Relaxed structures: Im-3m Ta(110) on I4/mcm TlSe(110)

11 cells of Ta(110) on 2 of TlSe(110), with [3-3-1] along [001]; the film is strained by −0.9% and −4.3% in the plane and +3.0% along its normal. The learned potential PET-MAD placed the film on the substrate, for up to three pairs of terminations. DFT then relaxed up to 6 Å on each side of the interface, with the rest of the substrate held and the rest of the film rigid, and the same atoms of each slab alone.

The interface (Se32Ta55Tl32), relaxed in r2SCAN+rVV10:
119
Lattice="3.7042 5.9855 0 -9.6716 5.9855 0 0 0 48" pbc="T T F"
Tl -3.952 4.391 7.418
Tl -6.936 10.376 7.418
Se -2.395 1.482 7.886
Se -5.379 7.468 7.886
Tl -1.359 2.881 9.914
Se -2.357 5.426 9.95
Tl -6.474 6.093 9.904
Tl 0.214 6.093 9.904
Tl -4.343 8.866 9.914
Se -5.34 11.412 9.95
Se -5.476 3.537 9.986
Se 1.212 3.537 9.986
Se -5.408 7.473 11.967
Se 1.28 7.473 11.967
Tl 0.926 1.496 12.827
Tl -3.91 4.489 12.827
Tl 2.778 4.489 12.827
Tl -2.058 7.482 12.827
Se -7.254 4.489 13.626
Se -0.566 4.489 13.626
Se -0.679 0.42 15.67
Se -4.156 2.572 15.67
Tl -1.492 2.993 15.67
Tl -6.328 5.986 15.67
Tl 0.36 5.986 15.67
Se -3.663 6.406 15.67
Se -7.14 8.558 15.67
Tl -4.476 8.978 15.67
Se -7.254 4.489 17.715
Se -0.566 4.489 17.715
Tl 0.926 1.496 18.514
Tl -3.91 4.489 18.514
Tl 2.778 4.489 18.514
Tl -2.058 7.482 18.514
Se -2.418 1.496 19.313
Se -5.402 7.482 19.313
Tl -1.492 2.993 21.357
Se -5.515 3.413 21.357
Se 1.173 3.413 21.357
Se -8.992 5.565 21.357
Se -2.304 5.565 21.357
Tl -6.328 5.986 21.357
Tl 0.36 5.986 21.357
Tl -4.476 8.978 21.357
Se -2.418 1.496 23.402
Se -5.402 7.482 23.402
Tl 0.685 1.905 24.16
Tl -3.63 4.47 24.202
Tl -2.196 7.802 24.205
Tl -6.462 10.456 24.16
Se -0.93 4.174 25.901
Se -3.738 10.106 25.897
Tl 0.633 6.228 26.303
Tl -6.394 6.438 26.397
Se -0.452 0.354 26.749
Se -3.735 6.435 26.712
Se -7.419 8.836 26.78
Se -4.165 2.617 26.879
Tl -0.226 2.529 28.428
Tl -5.614 10.121 28.441
Tl -2.665 8.155 28.588
Tl -3.257 4.545 28.672
Se 0.951 5.587 29.381
Se -6.759 6.586 29.404
Ta -0.532 3.919 31.066
Ta -5.234 8.268 31.105
Ta -4.656 10.978 31.111
Ta -1.107 1.21 31.154
Ta -3.322 3.394 31.318
Ta 2.28 4.444 31.272
Ta -5.555 5.471 31.338
Ta -2.876 6.101 31.274
Ta -0.206 6.736 31.329
Ta -8.048 7.77 31.286
Ta -2.449 8.802 31.316
Ta -2.18 2.269 33.603
Ta 0.565 2.865 33.592
Ta -1.714 5.017 33.597
Ta 1.043 5.561 33.601
Ta -9.573 6.111 33.556
Ta -6.804 6.653 33.603
Ta -4.045 7.205 33.606
Ta -6.317 9.351 33.589
Ta -3.574 9.944 33.607
Ta -4.488 4.46 33.667
Ta -1.264 7.753 33.664
Ta -1.047 1.21 36.007
Ta -3.348 3.387 36.007
Ta -0.579 3.931 36.007
Ta 2.19 4.475 36.007
Ta -5.649 5.564 36.007
Ta -2.88 6.108 36.007
Ta -0.111 6.652 36.007
Ta -7.95 7.74 36.007
Ta -5.181 8.284 36.007
Ta -2.412 8.828 36.007
Ta -4.713 11.005 36.007
Ta -2.194 2.301 38.425
Ta 0.575 2.845 38.425
Ta -4.495 4.478 38.425
Ta -1.726 5.022 38.425
Ta 1.043 5.566 38.425
Ta -9.564 6.11 38.425
Ta -6.796 6.654 38.425
Ta -4.027 7.199 38.425
Ta -1.258 7.743 38.425
Ta -6.328 9.375 38.425
Ta -3.559 9.919 38.425
Ta -1.042 1.212 40.711
Ta -3.343 3.389 40.711
Ta -0.574 3.933 40.711
Ta 2.195 4.477 40.711
Ta -5.644 5.565 40.711
Ta -2.875 6.109 40.711
Ta -0.106 6.654 40.711
Ta -7.944 7.742 40.711
Ta -5.176 8.286 40.711
Ta -2.407 8.83 40.711
Ta -4.708 11.007 40.711

The strained slab of Im-3m Ta(110) alone (Ta55), relaxed in r2SCAN+rVV10:
55
Lattice="3.7042 5.9855 0 -9.6716 5.9855 0 0 0 23.04" pbc="T T F"
Ta -1.13 1.184 6.816
Ta -3.431 3.361 6.816
Ta -0.662 3.905 6.816
Ta 2.106 4.448 6.816
Ta -5.732 5.537 6.816
Ta -2.963 6.082 6.816
Ta -0.194 6.625 6.815
Ta -8.033 7.714 6.816
Ta -5.264 8.258 6.816
Ta -2.496 8.802 6.816
Ta -4.797 10.978 6.816
Ta 0.02 0.095 9.135
Ta -2.281 2.272 9.135
Ta 0.488 2.816 9.135
Ta -4.582 4.449 9.135
Ta -1.813 4.993 9.135
Ta 0.955 5.537 9.135
Ta -6.883 6.625 9.135
Ta -4.114 7.169 9.135
Ta -1.346 7.713 9.135
Ta -6.415 9.345 9.135
Ta -3.647 9.89 9.135
Ta -1.131 1.183 11.523
Ta -3.432 3.36 11.523
Ta -0.663 3.904 11.523
Ta 2.105 4.448 11.523
Ta -5.733 5.536 11.523
Ta -2.964 6.08 11.523
Ta -0.196 6.624 11.523
Ta -8.034 7.713 11.523
Ta -5.265 8.257 11.523
Ta -2.497 8.801 11.523
Ta -4.798 10.977 11.523
Ta 0.023 0.097 13.941
Ta -2.278 2.274 13.941
Ta 0.49 2.818 13.941
Ta -4.579 4.45 13.941
Ta -1.81 4.995 13.941
Ta 0.958 5.539 13.941
Ta -6.88 6.627 13.941
Ta -4.112 7.171 13.941
Ta -1.343 7.715 13.941
Ta -6.412 9.348 13.941
Ta -3.644 9.892 13.941
Ta -1.126 1.185 16.227
Ta -3.427 3.361 16.227
Ta -0.658 3.905 16.227
Ta 2.11 4.45 16.227
Ta -5.728 5.538 16.227
Ta -2.959 6.082 16.227
Ta -0.19 6.626 16.227
Ta -8.029 7.714 16.227
Ta -5.26 8.258 16.227
Ta -2.492 8.803 16.227
Ta -4.792 10.979 16.227
